Relaxed crystal structures

BeMnSiO4(OH) (P21/c), relaxed in r2SCAN:
{"group": "P2_1/a", "cell": {"a": 4.825, "b": 14.746, "c": 4.868, "beta": 102.23}, "sites": [["Mn", "4e", 0.2537, 0.4407, 0.9396], ["Si", "4e", 0.1918, 0.1053, 0.5085], ["Be", "4e", 0.1883, 0.2992, 0.4185], ["O", "4e", 0.3873, 0.0399, 0.7373], ["O", "4e", 0.3959, 0.3718, 0.5993], ["O", "4e", 0.3608, 0.2005, 0.4816], ["O", "4e", 0.115, 0.0546, 0.1983], ["O", "4e", 0.1704, 0.3252, 0.0877], ["H", "4e", 0.0309, 0.2916, 0.9543]]}

MnAlO3(OH) (Pm), relaxed in r2SCAN:
{"group": "Pm", "cell": {"a": 4.617, "b": 2.84, "c": 4.263, "beta": 91.38}, "sites": [["Mn", "1a", 0, 0, 0], ["Al", "1b", 0.5208, 0.5, 0.4745], ["O", "1a", 0.3579, 0, 0.7304], ["O", "1a", 0.6719, 0, 0.2504], ["O", "1b", 0.8407, 0.5, 0.7655], ["O", "1b", 0.1799, 0.5, 0.2197], ["H", "1a", 0.4847, 0, 0.9251]]}

Mn2AlO5(OH) (Pmn21), relaxed in r2SCAN:
{"group": "Pmn2_1", "cell": {"a": 2.856, "b": 13.624, "c": 4.277}, "sites": [["Al", "2a", 0, 0.0944, 0.98], ["Mn", "2a", 0, 0.7454, -0.0137], ["Mn", "2a", 0, 0.4179, -0.0113], ["O", "2a", 0, 0.1967, 0.2675], ["O", "2a", 0, 0.9679, 0.7425], ["O", "2a", 0, 0.8604, 0.2515], ["O", "2a", 0, 0.6398, 0.704], ["O", "2a", 0, 0.3114, 0.7057], ["O", "2a", 0, 0.5237, 0.2754], ["H", "2a", 0, 0.925, 0.934]]}

CoMn2O5(OH) (Pmn21), relaxed in r2SCAN:
{"group": "Pmn2_1", "cell": {"a": 2.845, "b": 13.664, "c": 4.238}, "sites": [["Co", "2a", 0, 0.0891, 0.985], ["Mn", "2a", 0, 0.7467, 0.9777], ["Mn", "2a", 0, 0.4177, 0.9783], ["O", "2a", 0, 0.1967, 0.2527], ["O", "2a", 0, 0.9663, 0.7424], ["O", "2a", 0, 0.8636, 0.2398], ["O", "2a", 0, 0.6389, 0.6975], ["O", "2a", 0, 0.3087, 0.6994], ["O", "2a", 0, 0.5252, 0.2597], ["H", "2a", 0, 0.9235, 0.9419]]}

CoMnO3(OH) (Pmn21), relaxed in r2SCAN:
{"group": "Pmn2_1", "cell": {"a": 2.84, "b": 9.189, "c": 4.207}, "sites": [["Co", "2a", 0, 0.1324, 0.985], ["Mn", "2a", 0, 0.6225, 0.9779], ["O", "2a", 0, 0.2939, 0.2504], ["O", "2a", 0, 0.9496, 0.7431], ["O", "2a", 0, 0.7973, 0.2382], ["O", "2a", 0, 0.4584, 0.7041], ["H", "2a", 0, 0.8857, 0.9452]]}

Co2MnO5(OH) (Pmn21), relaxed in r2SCAN:
{"group": "Pmn2_1", "cell": {"a": 2.832, "b": 13.554, "c": 4.176}, "sites": [["Co", "2a", 0, 0.0905, 0.985], ["Co", "2a", 0, 0.7476, 0.9688], ["Mn", "2a", 0, 0.4158, 0.9695], ["O", "2a", 0, 0.1979, 0.2455], ["O", "2a", 0, 0.9655, 0.7427], ["O", "2a", 0, 0.8643, 0.2329], ["O", "2a", 0, 0.6393, 0.6969], ["O", "2a", 0, 0.3053, 0.6931], ["O", "2a", 0, 0.5265, 0.2461], ["H", "2a", 0, 0.9224, 0.9516]]}

NiCoMnO5(OH) (Pmn21), relaxed in r2SCAN:
{"group": "Pmn2_1", "cell": {"a": 2.84, "b": 13.49, "c": 4.196}, "sites": [["Co", "2a", 0, 0.0914, 0.985], ["Ni", "2a", 0, 0.7475, 0.9754], ["Mn", "2a", 0, 0.4153, 0.9738], ["O", "2a", 0, 0.2015, 0.2375], ["O", "2a", 0, 0.9652, 0.7389], ["O", "2a", 0, 0.864, 0.2326], ["O", "2a", 0, 0.6386, 0.7046], ["O", "2a", 0, 0.3038, 0.706], ["O", "2a", 0, 0.527, 0.2544], ["H", "2a", 0, 0.9223, 0.9449]]}

Co2MnO5(OH) (Cm), relaxed in r2SCAN:
{"group": "Cm", "cell": {"a": 13.037, "b": 2.825, "c": 4.55, "beta": 95.06}, "sites": [["Mn", "2a", 0, 0, 0], ["Co", "2a", 0.6556, 0, 0.5397], ["Co", "2a", 0.3457, 0, 0.4612], ["O", "2a", 0.0873, 0, 0.357], ["O", "2a", 0.9155, 0, 0.6434], ["O", "2a", 0.5758, 0, 0.8598], ["O", "2a", 0.4221, 0, 0.1409], ["O", "2a", 0.2375, 0, 0.7227], ["O", "2a", 0.7631, 0, 0.2895], ["H", "2a", 0.2521, 0, 0.9374]]}

Co2MnO5(OH) (P1), relaxed in r2SCAN:
{"group": "P1", "cell": {"a": 4.889, "b": 4.898, "c": 5.027, "alpha": 78.75, "beta": 112.8, "gamma": 119.98}, "sites": [["Mn", "1a", 0, 0, 0], ["Co", "1a", 0.3433, 0.6861, 0.0043], ["Co", "1a", 0.6643, 0.3441, 0.0047], ["O", "1a", 0.4185, 0.0118, 0.2044], ["O", "1a", 0.0892, 0.3465, 0.223], ["O", "1a", 0.7463, 0.6768, 0.2035], ["O", "1a", 0.5879, 0.0123, 0.8062], ["O", "1a", 0.9251, 0.6767, 0.8064], ["O", "1a", 0.2547, 0.3471, 0.7947], ["H", "1a", 0.1622, 0.3531, 0.4396]]}

Co2MnO5(OH) (Pnma), relaxed in r2SCAN:
{"group": "Pnma", "cell": {"a": 27.128, "b": 2.84, "c": 4.214}, "sites": [["Co", "4c", 0.0476, 0.75, 0.9673], ["Mn", "4c", 0.1298, 0.25, 0.454], ["Co", "4c", 0.211, 0.75, 0.9576], ["O", "4c", 0.0188, 0.25, 0.2126], ["O", "4c", 0.069, 0.25, 0.7127], ["O", "4c", 0.1021, 0.75, 0.2244], ["O", "4c", 0.1835, 0.25, 0.1766], ["O", "4c", 0.1567, 0.75, 0.6824], ["O", "4c", 0.2619, 0.75, 0.2408], ["H", "4c", 0.0341, 0.25, 0.4371]]}

Co2MnO5(OH) (Cm), relaxed in r2SCAN:
{"group": "Cm", "cell": {"a": 13.672, "b": 2.83, "c": 4.281, "beta": 90.66}, "sites": [["Co", "2a", 0, 0, 0], ["Co", "2a", 0.347, 0, 0.5069], ["Mn", "2a", 0.6556, 0, 0.4992], ["O", "2a", 0.109, 0, 0.7363], ["O", "2a", 0.2236, 0, 0.2979], ["O", "2a", 0.448, 0, 0.7781], ["O", "2a", 0.5535, 0, 0.227], ["O", "2a", 0.7854, 0, 0.7326], ["O", "2a", 0.8871, 0, 0.2586], ["H", "2a", 0.8017, 0, 0.9601]]}
